Relaxed surfaces of CdBeZn2P4 (P21)

Miller indices refer to the conventional cell with roughly a = 5.4 Å, b = 7.0 Å, c = 7.3 Å, beta = 90.0°. A slab's termination, or an adsorbate's site, needn't be the most stable one. Unless it was free, the lattice is the bulk crystal's, which may come from another functional.

A (001) slab (4 Be, 4 Cd, 16 P and 8 Zn atoms), relaxed in r2SCAN:
32
Lattice="5.378 0 0 0 6.9705 0 0 0 27.4524" pbc="T T F"
P 4.631 3.806 7.38
P 3.35 0.644 7.482
Zn 5.084 6.03 7.488
Be 2.837 2.614 7.753
P 1.775 6.561 8.596
P 0.772 2.993 8.784
Zn 5.115 0.911 9.296
Cd 3.021 4.555 9.38
Cd 2.46 0.912 10.727
Zn 0.348 4.284 10.874
P 4.68 6.415 11.299
P 3.599 3.062 11.389
P 0.781 0.336 12.669
P 2.191 4.031 12.769
Be 2.805 6.22 12.841
Zn 0.122 2.602 12.887
Be 2.663 2.735 14.611
Zn 5.346 6.087 14.565
P 3.277 0.545 14.683
P 4.687 3.821 14.783
P 1.869 6.547 16.063
P 0.788 2.929 16.153
Zn 5.121 0.799 16.578
Cd 3.008 4.397 16.725
Cd 2.447 1.07 18.072
Zn 0.353 4.397 18.156
P 4.696 6.478 18.669
P 3.693 3.076 18.857
Be 2.631 6.099 19.7
Zn 0.384 2.545 19.964
P 2.118 4.129 19.97
P 0.838 0.321 20.072

A (100) slab (4 Be, 4 Cd, 16 P and 8 Zn atoms), relaxed in r2SCAN with the first 15 atoms held:
32
Lattice="6.9705 0 0 0 7.3607 0 0 0 24.0493" pbc="T T F"
P 4.051 6.471 10.068
Cd 0.93 4.435 10.414
Be 2.756 0.927 10.57
Be 6.241 6.532 10.662
Cd 4.415 3.025 10.818
P 0.566 0.989 11.163
P 3.087 5.102 11.481
P 3.842 1.136 12.568
P 6.425 4.967 12.595
Zn 0.788 2.911 13.04
Zn 6.108 0.89 13.221
Zn 2.623 6.603 13.389
Zn 4.273 4.582 13.57
P 2.939 2.526 14.014
P 0.357 6.356 14.041
P 3.842 1.091 6.95
P 6.429 4.855 7.01
Zn 0.868 3.206 7.832
Zn 5.795 0.723 8.108
Zn 2.552 6.923 8.136
Zn 4.489 4.415 8.231
P 3.003 2.471 8.488
P 0.304 6.252 8.532
P 6.579 2.337 9.726
P 6.62 2.368 15.299
Be 2.495 0.868 15.49
P 3.961 6.545 15.509
Be 6.111 7.146 15.601
Cd 1.117 4.502 15.895
Cd 4.532 3.34 16.295
P 0.669 0.905 16.586
P 3.175 5.24 17.159

A (10-2) slab (8 Be, 8 Cd, 32 P and 16 Zn atoms), relaxed in r2SCAN with the first 30 atoms held:
64
Lattice="6.9705 0 0 0 13.0707 0 0 0 25.4206" pbc="T T F"
Zn 2.623 4.045 10.408
Be 2.756 7.127 10.447
Cd 0.93 0.366 10.501
P 3.087 1.623 10.558
P 0.566 7.65 10.734
P 0.357 4.442 10.981
P 2.939 10.87 11.089
P 6.425 2.463 11.303
P 3.842 8.89 11.411
P 4.051 5.682 11.658
P 6.573 11.709 11.834
Be 6.241 6.205 11.945
Cd 4.415 12.967 11.891
Zn 6.108 9.287 11.985
Zn 4.273 3.046 12.173
Zn 0.788 1.661 13.247
Zn 2.623 8.49 13.436
Cd 0.93 4.81 13.53
Be 2.756 11.571 13.476
P 3.087 6.067 13.587
P 0.566 12.095 13.763
P 0.357 8.886 14.01
P 2.939 2.244 14.118
P 6.425 6.907 14.331
P 3.842 0.264 14.439
P 4.051 10.126 14.686
P 6.573 3.083 14.862
Cd 4.415 4.341 14.92
Zn 6.108 0.661 15.013
Be 6.241 10.65 14.973
P 3.228 10.338 6.983
P 0.502 3.149 7.395
Cd 1.125 9.18 7.586
Zn 2.576 12.513 7.676
Zn 0.773 5.462 7.849
P 0.306 12.928 7.943
Be 2.536 2.839 7.963
Be 6.106 1.618 8.141
P 2.865 6.345 8.343
Cd 4.375 8.408 8.269
P 3.832 4.431 8.376
P 3.919 1.242 8.491
P 6.477 11.084 8.619
P 6.66 7.39 8.674
Zn 6 4.087 9.028
Zn 4.195 11.164 9.067
Zn 0.847 10.214 10.392
Zn 4.332 7.562 15.029
Zn 2.515 0.619 16.393
Zn 0.71 6.613 16.354
P 3.175 10.387 16.746
P 2.992 6.692 16.801
P 0.434 3.464 16.93
P 0.347 0.276 17.045
P 6.35 11.432 17.078
Cd 0.89 9.369 17.152
Be 2.621 3.088 17.28
Be 6.021 1.868 17.457
P 3.792 4.849 17.478
Zn 4.259 12.315 17.571
Zn 6.061 5.264 17.745
Cd 4.611 8.597 17.835
P 3.987 1.557 18.025
P 6.714 7.439 18.438

A (111) slab (12 Be, 12 Cd, 48 P and 24 Zn atoms), relaxed in r2SCAN with the first 38 atoms held:
96
Lattice="8.8041 0 0 -2.2887 16.9712 0 0 0 25.494" pbc="T T F"
Be -0.039 0.514 10.917
Zn 4.234 0.586 10.9
Zn -0.108 6.75 10.883
Be 3.219 9 10.917
Zn 7.492 9.072 10.9
Zn 3.149 15.235 10.883
Zn 2.981 4.457 11.53
Zn 6.239 12.942 11.53
P 2.189 6.818 11.55
P 5.447 15.304 11.55
P 5.694 2.182 11.935
P 0.148 10.667 11.935
Cd 7.21 4.34 11.989
Cd 1.663 12.825 11.989
P 0.769 3.533 12.068
P 4.026 12.019 12.068
P 5.745 6.276 12.782
P 0.199 14.761 12.782
P 0.673 1.492 12.858
P 3.931 9.978 12.858
P 7.366 7.731 13.013
P 1.82 16.216 13.013
P 4.091 3.081 13.143
P -1.456 11.566 13.143
Zn 7.09 1.019 13.458
Zn 1.544 9.505 13.458
Be 2.77 1.01 13.582
Be 6.028 9.496 13.582
P 2.015 7.168 13.715
P 5.273 15.653 13.715
Cd 1.406 4.662 14.268
Cd 4.664 13.147 14.268
Zn 5.411 4.631 14.577
Be -0.066 6.881 14.61
Zn 4.207 6.953 14.593
Zn -0.136 13.116 14.577
Zn -1.34 15.439 14.593
Be 3.191 15.367 14.61
P 5.59 9.036 7.782
P 3.626 0.251 7.929
Zn 8.223 2.488 7.861
Zn 3.534 10.264 7.947
P 0.326 4.486 8.172
P 3.997 5.721 8.174
Cd 1.691 6.706 8.199
Zn 6.053 6.732 8.163
P 3.635 12.65 8.167
P -1.362 14.085 8.186
Cd 5.01 14.77 8.174
Zn 0.776 14.967 8.184
Be 7.317 10.085 8.408
P 0.129 8.628 8.904
P 3.343 16.721 8.914
P -1.385 12.144 9.288
P 7.131 1.328 9.403
P 3.98 3.872 9.39
P 7.428 5.201 9.399
P 2.017 13.451 9.431
P 1.82 9.902 9.48
Zn 1.727 3.141 9.615
P 2.257 0.777 9.731
Zn 4.994 11.651 9.816
Be 5.978 3.191 9.918
Be 0.672 11.688 9.944
P 5.316 9.272 10
Cd -0.903 15.308 10.487
Cd 4.591 6.662 10.55
Zn 8.406 2.297 15.219
Zn 2.977 10.688 15.281
P 7.713 4.722 15.373
P 2.112 13.25 15.473
Cd 3.853 2.153 15.598
P 5.806 8.476 15.628
P 2.299 0.143 15.698
Cd 7.243 10.699 15.746
P 6.228 1.476 15.772
P 0.781 9.918 15.927
P 2.582 4.087 16.43
P 0.779 7.816 16.494
P 5.738 12.539 16.53
P 3.871 16.414 16.504
P 4.039 5.689 16.7
Zn 7.397 7.156 16.848
Be 2.885 7.52 16.845
P -1.806 14.317 16.776
P 0.652 1.001 16.917
P 4.152 9.256 16.852
Zn 1.644 15.875 16.856
Be 5.944 16.198 16.911
Be 0.149 13.877 17.144
Cd 5.692 3.579 17.419
Zn 0.743 3.356 17.557
P 7.775 4.896 17.639
P 2.05 13.682 17.687
Zn 4.269 11.364 17.939
Cd 1.743 10.951 18.256
